Relaxed surfaces of Mn3Fe3Ge2 (P-6m2)

Miller indices refer to the conventional cell with roughly a = 5.2 Å, c = 4.1 Å. A slab's termination, or an adsorbate's site, needn't be the most stable one. Unless it was free, the lattice is the bulk crystal's, which may come from another functional.

A (10-10) slab (6 Fe, 4 Ge and 6 Mn atoms, net moment 15.9 μB), relaxed in RPBE with the first 8 atoms held:
16
Lattice="4.2595 0 0 0 5.2433 0 0 0 21.8599" pbc="T T F"
Ge 2.13 0 5.835
Fe 2.13 2.622 6.016
Mn 0 1.319 6.596
Mn 0 3.925 6.596
Fe 2.13 1.352 8.1
Fe 2.13 3.891 8.1
Ge 0 0 8.877
Mn 0 2.622 8.934
Ge 2.13 2.622 10.428
Fe 2.13 0 10.493
Mn 0 1.263 11.152
Mn 0 3.981 11.152
Fe 2.13 1.341 12.646
Fe 2.13 3.902 12.646
Mn 0 0 13.374
Ge 0 2.622 13.449

A (10-10) slab with N added as an adsorbate (12 Fe, 8 Ge, 12 Mn and 1 N atoms, net moment 28.9 μB), relaxed in RPBE with the first 16 atoms held:
33
Lattice="4.2595 5.2433 0 -4.2595 5.2433 0 0 0 21.8599" pbc="T T F"
Ge 0 2.622 5.899
Ge 0 7.865 5.899
Mn 0 0 5.969
Mn 0 5.243 5.969
Fe -2.13 3.909 6.723
Fe 2.13 3.909 6.723
Fe -2.13 6.578 6.723
Fe 2.13 6.578 6.723
Mn 0 1.245 8.188
Mn 0 3.998 8.188
Mn 0 6.488 8.188
Mn 0 9.241 8.188
Ge -2.13 2.622 8.914
Ge 2.13 2.622 8.914
Fe -2.13 5.243 8.934
Fe 2.13 5.243 8.934
Mn 0 2.622 10.48
Ge 0 5.261 10.457
Mn 0 7.865 10.467
Ge 0 10.469 10.457
Fe -2.127 3.904 11.234
Fe 2.127 3.904 11.234
Fe -2.132 6.583 11.234
Fe 2.132 6.583 11.234
Mn 0 1.215 12.74
Mn 0 4.028 12.74
Mn 0 6.63 12.752
Mn 0 9.1 12.751
Fe -2.048 2.622 13.362
Fe 2.048 2.622 13.362
Ge -2.13 5.243 13.453
Ge 2.13 5.243 13.453
N 0 2.622 13.819

A (10-10) slab with N added as an adsorbate (12 Fe, 8 Ge, 12 Mn and 1 N atoms, net moment 32.8 μB), relaxed in RPBE with the first 16 atoms held:
33
Lattice="4.2595 5.2433 0 -4.2595 5.2433 0 0 0 21.8599" pbc="T T F"
Ge -2.13 5.243 5.835
Ge 2.13 5.243 5.835
Fe -2.13 2.622 6.016
Fe 2.13 2.622 6.016
Mn 0 1.319 6.596
Mn 0 3.925 6.596
Mn 0 6.562 6.596
Mn 0 9.168 6.596
Fe -2.13 3.891 8.1
Fe 2.13 3.891 8.1
Fe -2.13 6.595 8.1
Fe 2.13 6.595 8.1
Ge 0 0 8.877
Mn 0 2.622 8.934
Ge 0 5.243 8.877
Mn 0 7.865 8.934
Ge 2.13 2.626 10.423
Ge 2.13 7.861 10.423
Fe -2.13 5.243 10.468
Fe 2.13 5.243 10.454
Mn -0.028 1.249 11.164
Mn 0.029 3.994 11.164
Mn 0.028 6.493 11.164
Mn -0.029 9.237 11.164
Fe -2.13 3.807 12.614
Fe -2.13 6.679 12.615
Fe 2.13 3.975 12.656
Fe 2.13 6.51 12.656
Ge 0 2.622 13.428
Ge 0 7.865 13.428
Mn -4.05 5.243 13.503
Mn -0.209 5.243 13.503
N -2.13 5.243 13.829

A (10-10) slab (12 Fe, 8 Ge and 12 Mn atoms, net moment 31.4 μB), relaxed in RPBE with the first 16 atoms held:
32
Lattice="4.2595 5.2433 0 -4.2595 5.2433 0 0 0 21.8599" pbc="T T F"
Ge 0 2.622 5.899
Ge 0 7.865 5.899
Mn 0 0 5.969
Mn 0 5.243 5.969
Fe -2.13 3.909 6.723
Fe 2.13 3.909 6.723
Fe -2.13 6.578 6.723
Fe 2.13 6.578 6.723
Mn 0 1.245 8.188
Mn 0 3.998 8.188
Mn 0 6.488 8.188
Mn 0 9.241 8.188
Ge -2.13 2.622 8.914
Ge 2.13 2.622 8.914
Fe -2.13 5.243 8.934
Fe 2.13 5.243 8.934
Ge 0 0 10.464
Mn 0 2.622 10.488
Ge 0 5.243 10.464
Mn 0 7.865 10.487
Fe -2.13 3.916 11.234
Fe 2.13 3.916 11.234
Fe -2.13 6.57 11.234
Fe 2.13 6.57 11.234
Mn 0 1.318 12.76
Mn 0 3.926 12.76
Mn 0 6.561 12.759
Mn 0 9.169 12.759
Fe -2.13 2.622 13.307
Fe 2.13 2.622 13.307
Ge -2.13 5.243 13.508
Ge 2.13 5.243 13.508
